Relaxed structures from a DFT study of a free-standing 2.99 nm thick (0001) film of Ru (P63/mmc); 14 atomic layers, with 7.9 N atoms/nm² adsorbed in an ordered layer on the top face

They can include metastable forms, forms that only their symmetry keeps from distorting, and reference structures, such as a clean host or a free molecule. Many lattices were held, and may come from another functional.

A film (1 N and 28 Ru atoms), relaxed in PBEsol:
29
Lattice="4.063 2.3457 0 -1.3543 2.3458 0 0 0 42.7" pbc="T T F"
Ru 0.01 1.584 7.693
Ru 2.722 1.585 7.695
Ru 1.368 0.804 9.725
Ru 2.722 3.15 9.725
Ru 0.02 1.589 11.846
Ru 2.727 1.588 11.848
Ru 1.38 0.81 13.976
Ru 2.735 3.157 13.974
Ru 0.036 1.598 16.091
Ru 2.743 1.597 16.092
Ru 1.393 0.818 18.202
Ru 2.747 3.163 18.199
Ru 0.045 1.604 20.318
Ru 2.754 1.604 20.32
Ru 1.401 0.822 22.439
Ru 2.755 3.168 22.437
Ru 0.053 1.608 24.551
Ru 2.762 1.608 24.553
Ru 1.413 0.829 26.667
Ru 2.764 3.173 26.657
Ru 0.068 1.617 28.79
Ru 2.778 1.617 28.781
Ru 1.425 0.836 30.917
Ru 2.762 3.172 30.885
Ru 0.015 1.586 32.956
Ru 2.782 1.619 33.035
Ru 1.184 0.697 35.1
Ru 2.388 2.956 35.309
N 3.991 2.317 36.227

A film (1 N and 28 Ru atoms), relaxed in PBEsol:
29
Lattice="4.063 2.3457 0 -1.3543 2.3458 0 0 0 42.7" pbc="T T F"
Ru 0 1.58 7.677
Ru 2.709 1.58 7.677
Ru 1.353 0.797 9.709
Ru 2.707 3.143 9.708
Ru -0.002 1.578 11.831
Ru 2.707 1.579 11.83
Ru 1.348 0.794 13.957
Ru 2.704 3.141 13.959
Ru -0.004 1.577 16.074
Ru 2.705 1.577 16.073
Ru 1.348 0.794 18.183
Ru 2.702 3.14 18.186
Ru -0.004 1.578 20.305
Ru 2.706 1.578 20.303
Ru 1.347 0.794 22.415
Ru 2.706 3.142 22.424
Ru -0.003 1.578 24.54
Ru 2.705 1.577 24.528
Ru 1.345 0.792 26.649
Ru 2.701 3.139 26.656
Ru -0.009 1.574 28.774
Ru 2.706 1.578 28.761
Ru 1.345 0.793 30.85
Ru 2.711 3.145 30.907
Ru -0.011 1.573 33.023
Ru 2.719 1.585 33.009
Ru 1.298 0.765 35.098
Ru 2.721 3.151 35.159
N 2.624 1.531 36.203

A film (1 N and 28 Ru atoms), relaxed in r2SCAN:
29
Lattice="4.063 2.3457 0 -1.3543 2.3458 0 0 0 42.7" pbc="T T F"
Ru -0.007 1.576 7.551
Ru 2.704 1.577 7.552
Ru 1.351 0.796 9.602
Ru 2.706 3.142 9.601
Ru -0.003 1.578 11.74
Ru 2.707 1.579 11.739
Ru 1.355 0.798 13.887
Ru 2.71 3.144 13.888
Ru -0.003 1.578 16.021
Ru 2.707 1.578 16.019
Ru 1.351 0.795 18.15
Ru 2.706 3.142 18.153
Ru -0.01 1.574 20.291
Ru 2.701 1.575 20.288
Ru 1.346 0.793 22.419
Ru 2.702 3.14 22.429
Ru -0.01 1.574 24.564
Ru 2.7 1.575 24.551
Ru 1.348 0.794 26.69
Ru 2.704 3.141 26.7
Ru -0.008 1.575 28.836
Ru 2.708 1.579 28.822
Ru 1.35 0.795 30.926
Ru 2.715 3.147 30.988
Ru -0.009 1.574 33.122
Ru 2.724 1.588 33.11
Ru 1.298 0.765 35.214
Ru 2.724 3.152 35.28
N 2.618 1.527 36.332
